Relaxed surfaces of Li4Nb3BiO12 (R3)

Miller indices refer to the conventional cell with roughly a = 5.2 Å, c = 27.9 Å. A slab's termination, or an adsorbate's site, needn't be the most stable one. Unless it was free, the lattice is the bulk crystal's, which may come from another functional.

A (0001) slab (4 Bi, 16 Li, 12 Nb and 48 O atoms), relaxed in r2SCAN with the first 42 atoms held:
80
Lattice="5.1745 0 0 0 8.9625 0 0 0 33.3603" pbc="T T F"
Nb 2.587 1.494 12.038
Nb 0 5.975 12.038
O 3.602 0.176 12.955
O 0.938 1.274 12.955
O 3.221 3.032 12.955
O 1.015 4.657 12.955
O 3.526 5.755 12.955
O 0.634 7.513 12.955
Li 0 2.988 13.571
Li 2.587 7.469 13.571
Nb 0 0 14.338
Nb 2.587 4.481 14.338
O 4.48 1.523 15.237
O 1.615 3.118 15.237
O 4.254 4.321 15.237
O 1.893 6.005 15.237
O 4.202 7.6 15.237
O 1.666 8.802 15.237
Li 2.587 1.494 16.083
Li 0 5.975 16.083
Bi 0 2.988 16.68
Bi 2.587 7.469 16.68
O 3.344 0.146 17.626
O 1.042 1.513 17.626
O 3.376 2.823 17.626
O 0.757 4.627 17.626
O 3.629 5.994 17.626
O 0.789 7.304 17.626
Li 0 0 18.327
Li 2.587 4.481 18.327
Nb 2.587 1.494 19.036
Nb 0 5.975 19.036
O 1.586 0.162 19.955
O 4.241 1.293 19.955
O 1.934 3.026 19.955
O 4.174 4.643 19.955
O 1.654 5.774 19.955
O 4.522 7.508 19.955
Li 0 2.988 20.622
Li 2.587 7.469 20.622
Nb 0 0 21.328
Nb 2.587 4.481 21.328
Bi 0.023 8.959 7.288
O 4.199 5.206 7.96
O 4.43 3.792 8.103
O 3.407 8.737 8.303
O 0.701 1.638 8.368
O 0.967 7.551 8.418
O 3.021 5.609 8.666
Li 2.46 1.314 9.146
Li 0.079 6.134 9.272
Nb 2.577 7.46 9.643
Nb 0.04 2.915 9.764
O 4.145 1.645 10.591
O 1.745 2.838 10.571
O 4.218 7.232 10.637
O 1.976 0.047 10.653
O 4.628 4.488 10.657
O 1.532 6.192 10.661
Li 2.633 4.574 11.139
Li 0.02 8.873 11.296
O 0.606 1.535 22.29
O 3.587 3.157 22.292
O 0.997 4.173 22.337
O 3.109 5.972 22.323
O 1.033 7.791 22.34
O 3.573 8.759 22.285
Li 2.546 1.418 22.537
Nb 5.143 3.09 23.65
Nb 2.586 7.359 23.743
Li 5.146 8.914 24.065
Li 2.541 4.513 24.418
O 1.776 0.043 24.578
O 4.29 1.567 24.597
O 1.639 2.888 24.699
O 4.365 4.338 24.695
O 1.723 6.115 24.738
O 4.117 7.527 24.717
Li 5.104 6.016 24.979
Bi 2.618 1.431 25.782

A (0001) slab (4 Bi, 16 Li, 12 Nb and 48 O atoms), relaxed in r2SCAN with the first 40 atoms held:
80
Lattice="5.1745 0 0 0 8.9625 0 0 0 32.7635" pbc="T T F"
Nb 2.587 1.494 12.038
Nb 0 5.975 12.038
O 3.602 0.176 12.955
O 0.938 1.274 12.955
O 3.221 3.032 12.955
O 1.015 4.657 12.955
O 3.526 5.755 12.955
O 0.634 7.513 12.955
Li 0 2.988 13.571
Li 2.587 7.469 13.571
Nb 0 0 14.338
Nb 2.587 4.481 14.338
O 4.48 1.523 15.237
O 1.615 3.118 15.237
O 4.254 4.321 15.237
O 1.893 6.005 15.237
O 4.202 7.6 15.237
O 1.666 8.802 15.237
Li 2.587 1.494 16.083
Li 0 5.975 16.083
Bi 0 2.988 16.68
Bi 2.587 7.469 16.68
O 3.344 0.146 17.626
O 1.042 1.513 17.626
O 3.376 2.823 17.626
O 0.757 4.627 17.626
O 3.629 5.994 17.626
O 0.789 7.304 17.626
Li 0 0 18.327
Li 2.587 4.481 18.327
Nb 2.587 1.494 19.036
Nb 0 5.975 19.036
O 1.586 0.162 19.955
O 4.241 1.293 19.955
O 1.934 3.026 19.955
O 4.174 4.643 19.955
O 1.654 5.774 19.955
O 4.522 7.508 19.955
Li 0 2.988 20.622
Li 2.587 7.469 20.622
Bi 0 0 7.391
Bi 2.588 4.481 7.391
O 0.798 1.591 8.396
O 3.566 2.994 8.397
O 0.81 4.377 8.396
O 3.386 6.073 8.397
O 0.979 7.475 8.397
O 3.398 8.858 8.396
Li 2.587 1.494 9.13
Li 0 5.975 9.13
Nb 0 2.987 9.674
Nb 2.587 7.469 9.674
O 1.956 0.034 10.669
O 4.168 1.677 10.669
O 1.639 2.771 10.669
O 4.543 4.515 10.669
O 1.581 6.158 10.669
O 4.226 7.252 10.669
Li 0 0 11.313
Li 2.588 4.481 11.312
Nb 2.484 4.613 21.296
Nb 5.142 8.905 21.336
O 3.21 6.022 22.193
O 1.008 7.636 22.215
O 3.547 8.685 22.248
O 0.641 1.502 22.261
O 1.027 4.187 22.321
O 3.688 3.392 22.652
Li 5.123 6.039 23.26
Nb 2.507 7.579 23.747
Nb 0.242 2.583 23.784
O 4.055 4.116 23.825
O 1.551 6.151 24.437
O 4.145 7.249 24.531
O 4.453 1.488 24.85
Li 2.432 4.621 24.791
O 1.792 8.942 24.752
O 1.636 2.988 24.867
Li 5.161 8.692 25.105
Li 2.671 1.501 25.232

A (10-14) slab (3 Bi, 12 Li, 9 Nb and 36 O atoms), relaxed in r2SCAN with the first 20 atoms held:
60
Lattice="5.1745 0 0 0 11.0457 0 0 0 25.2369" pbc="T T F"
Li 2.587 1.331 11.159
Li 0 4.026 11.202
Li 2.587 6.764 11.216
Li 0 9.455 11.262
O 3.344 3.357 11.458
O 4.522 6.182 11.545
O 4.48 0.602 11.592
O 3.221 8.913 11.558
O 1.666 1.513 13.008
O 0.789 4.333 12.976
O 1.654 7.12 13.003
O 0.938 9.864 13.036
Bi 2.587 3.449 13.349
Nb 0 6.238 13.331
Nb 2.587 8.974 13.347
Nb 0 0.671 13.359
O 4.202 2.164 14.02
O 4.174 7.731 13.954
O 3.602 10.458 13.96
O 3.629 5.042 14.078
Li 0.329 10.08 7.549
O 0.644 0.891 7.597
Li 2.25 1.827 7.561
Li 0.266 4.561 7.654
Li 2.283 7.274 7.679
O 1.899 3.696 7.812
O 0.615 6.448 7.798
O 1.94 9.168 7.804
O 3.364 1.922 9.176
O 4.246 4.711 9.197
O 3.49 7.459 9.235
O 4.275 10.158 9.18
Bi 0.016 1.053 9.492
Nb 2.566 3.846 9.504
Nb 0.003 6.589 9.508
Nb 2.575 9.323 9.493
O 1.575 5.32 10.195
O 1.003 8.051 10.195
O 1.613 10.797 10.24
O 1.039 2.608 10.343
Li 2.606 0.844 14.897
Li 5.133 3.792 14.921
Li 5.126 9.173 14.906
Li 2.628 6.423 14.983
O 0.795 5.766 15.278
O 0.672 0.262 15.379
O 1.881 2.979 15.395
O 1.869 8.602 15.373
O 4.194 4.037 16.949
O 3.53 6.935 16.931
O 4.029 9.724 17.012
Nb 0.122 0.275 17.128
O 3.742 1.42 17.117
Nb 2.488 3.006 17.135
Nb 2.463 8.602 17.103
Bi 0.112 5.809 17.174
O 1.191 1.721 17.819
O 1.626 4.482 17.93
O 1.418 10.032 17.863
O 1.05 7.429 17.979

A (10-17) slab (4 Bi, 16 Li, 12 Nb and 48 O atoms), relaxed in r2SCAN with the first 30 atoms held:
80
Lattice="5.1745 0 0 -2.5873 13.9872 0 0 0 26.31" pbc="T T F"
O 0.634 9.417 11.07
Bi 2.587 1.288 11.291
Li 0 7.256 11.321
O -0.921 13.319 11.485
O 3.629 3.018 11.564
O 1.934 6.784 11.794
Li 2.587 4.615 12.044
Nb 2.587 12.603 12.05
O -1.649 10.732 12.238
O 4.202 0.231 12.284
O 0.757 4.04 12.472
Li 0 2.008 12.729
Nb 0 9.958 12.777
O -0.933 8.08 12.945
O 1.015 11.552 12.967
O 1.893 1.423 13.343
Nb 2.587 7.319 13.498
Li 0 13.21 13.615
O 3.376 5.389 13.67
O 1.586 8.925 13.696
O -1.953 12.767 14.047
Bi 0 4.638 14.268
Li 2.587 10.606 14.297
O 4.254 2.682 14.461
O 1.042 6.368 14.54
O -0.653 10.134 14.77
Nb 2.587 1.965 15.026
Li 0 7.965 15.021
O 3.526 0.094 15.214
O 1.615 3.581 15.26
O 2.631 1.441 6.674
O 1.077 12.588 7.159
O -0.645 8.561 7.314
Li -0.322 6.699 7.531
Nb 2.61 0.091 7.747
O 3.235 5.968 8.11
O -1.805 13.657 8.134
O 1.64 9.922 8.315
Li 2.896 4.068 8.351
Bi 2.481 11.734 8.446
O 4.535 3.369 8.906
Nb -0.07 9.072 8.879
Li -0.103 1.52 8.999
O -0.866 10.998 9.041
O 0.909 7.355 9.151
O 3.34 0.717 9.364
Nb 2.592 6.54 9.699
O 1.699 4.716 9.915
O 3.575 8.224 9.927
O 1.783 12.148 10.307
Nb 0 4 10.493
O 0.846 1.994 10.565
Li -0.059 11.774 10.622
O -0.979 5.61 10.692
Li 2.56 9.32 11.168
O 3.329 7.379 15.434
Li 2.54 5.392 15.663
O 1.717 11.391 15.825
O 1.082 0.989 16.015
Nb 2.58 13.34 15.961
O -0.801 4.903 16.317
Li 0.068 2.516 16.636
O 0.732 8.674 16.58
Nb 0.122 10.759 16.553
O -0.941 12.323 16.683
O 3.325 2.186 17.018
Bi 2.556 8.013 17.187
Li 0.14 13.947 17.261
O 1.673 6.15 17.647
O 1.918 13.326 17.638
O -1.676 9.714 17.714
Nb -0.136 5.397 17.96
O 0.949 3.669 18.145
Li 2.421 11.417 18.121
O -0.898 7.094 18.321
O 0.703 10.601 18.303
Nb 2.678 3.023 18.595
Li -0.184 8.955 18.581
O 3.844 4.467 19.145
O 2.518 1.785 19.773

A (11-20) slab (4 Bi, 16 Li, 12 Nb and 48 O atoms), relaxed in r2SCAN with the first 36 atoms held:
80
Lattice="8.9625 0 0 2.9875 9.2902 0 0 0 25.857" pbc="T T F"
O 8.762 0.967 10.693
O 5.815 5.539 10.705
O 3.017 5.539 10.932
O 6.014 0.967 10.973
Nb 4.481 0.049 11.626
Li 1.494 1.634 11.626
Nb 7.469 2.34 11.626
Li 4.481 3.873 11.626
Nb 1.494 4.64 11.626
Li 7.469 6.386 11.626
Bi 4.481 6.982 11.626
Li 10.456 8.629 11.626
O 9.007 3.257 12.26
O 6.121 7.928 12.383
O 8.798 7.928 12.415
O 2.768 3.257 12.565
O 6.151 3.257 12.641
O 3.006 7.928 12.668
O 7.631 0.967 13.213
O 4.612 5.539 13.241
O 4.28 0.967 13.28
O 10.296 5.539 13.293
O 7.498 5.539 13.519
O 1.533 0.967 13.56
Nb 8.963 0.049 14.213
Li 5.975 1.634 14.213
Nb 2.988 2.34 14.213
Li 8.963 3.873 14.213
Nb 5.975 4.64 14.213
Li 2.988 6.386 14.213
Bi 8.963 6.982 14.213
Li 5.975 8.629 14.213
O 4.525 3.257 14.847
O 4.317 7.928 15.003
O 10.602 7.928 14.97
O 7.249 3.257 15.152
O 2.2 3.483 7.457
O 7.992 1.472 8.112
O 4.634 5.63 8.093
O 11.184 7.9 8.116
O 7.405 5.01 8.155
O 1.846 0.812 8.332
Li 8.427 3.342 8.531
Nb 2.73 2.521 8.788
Bi 8.728 6.726 8.837
Li 3.295 6.539 8.927
Nb 9.023 0.274 8.955
O 4.658 2.963 8.981
Nb 5.773 4.657 9.006
Li 6.204 1.671 9.167
Li 5.864 8.752 9.346
O 10.512 8.158 9.423
O 4.268 7.944 9.855
O 7.471 7.913 9.946
O 7.143 3.173 10.002
O 1.636 3.254 10.097
O 3.222 0.959 10.62
O 9.152 5.613 10.606
O 1.667 3.202 15.207
O 7.749 8.151 15.525
O 9.09 5.491 15.711
O 3.057 0.962 15.767
O 5.898 5.692 15.808
O 8.656 0.808 15.914
Li 1.293 1.687 16.461
Li 10.111 8.839 16.514
O 6.073 1.087 16.79
Bi 4.546 6.987 16.846
O 8.364 7.9 16.834
Nb 7.33 2.547 16.872
Nb 10.12 4.59 17.102
Nb 4.128 0.39 17.184
O 2.976 4.787 17.275
Li 7.825 6.118 17.286
O 9.157 2.902 17.511
O 6.358 3.683 17.811
O 5.954 8.273 17.773
Li 4.366 3.515 17.852
O 3.874 1.693 18.341
O 9.392 5.61 18.341
